Relaxed surfaces of ScTi2N2 (C2/m)

Miller indices refer to the conventional cell with roughly a = 5.3 Å, b = 9.2 Å, c = 5.3 Å, beta = 109.5°. A slab's termination, or an adsorbate's site, needn't be the most stable one. Unless it was free, the lattice is the bulk crystal's, which may come from another functional.

A (10-1) slab (20 N, 10 Sc and 20 Ti atoms), relaxed in r2SCAN:
50
Lattice="6.0033 0 0 0 9.0441 0 0 0 24.1359" pbc="T T F"
Sc 1.575 0 7.561
Sc 4.479 0 7.635
N 3.021 1.573 7.578
N 2.975 4.522 7.593
N 5.986 4.522 7.553
N 3.021 7.471 7.578
Ti 4.437 3.125 7.688
Ti 4.437 5.919 7.688
Ti 1.536 3.101 7.819
Ti 1.536 5.943 7.819
Ti 2.98 1.429 9.718
Ti 2.98 7.615 9.718
N 1.513 0 9.822
N 4.515 0 9.818
Sc 6 4.522 9.826
Ti 0.043 1.427 9.939
N 1.503 2.97 9.858
Sc 3.01 4.522 9.882
N 1.503 6.074 9.858
Ti 0.043 7.617 9.939
Ti 1.484 3.071 11.911
Ti 1.484 5.973 11.911
Sc 4.531 0 12.03
Sc 1.499 0 12.106
N 0.013 1.557 12.068
N 0.013 4.522 12.068
N 3.015 4.522 12.068
N 0.013 7.487 12.068
Ti 4.546 3.071 12.225
Ti 4.546 5.973 12.225
Ti 5.987 1.427 14.197
Ti 5.987 7.617 14.197
N 1.515 0 14.317
N 4.518 0 14.314
N 4.528 2.97 14.278
Sc 0.03 4.522 14.31
Sc 3.02 4.522 14.254
N 4.528 6.074 14.278
Ti 3.051 1.429 14.418
Ti 3.051 7.615 14.418
Ti 4.495 3.101 16.316
Ti 4.495 5.943 16.316
Ti 1.593 3.125 16.448
Ti 1.593 5.919 16.448
Sc 1.552 0 16.5
N 3.055 4.522 16.543
Sc 4.455 0 16.575
N 3.009 1.573 16.558
N 0.044 4.522 16.583
N 3.009 7.471 16.558
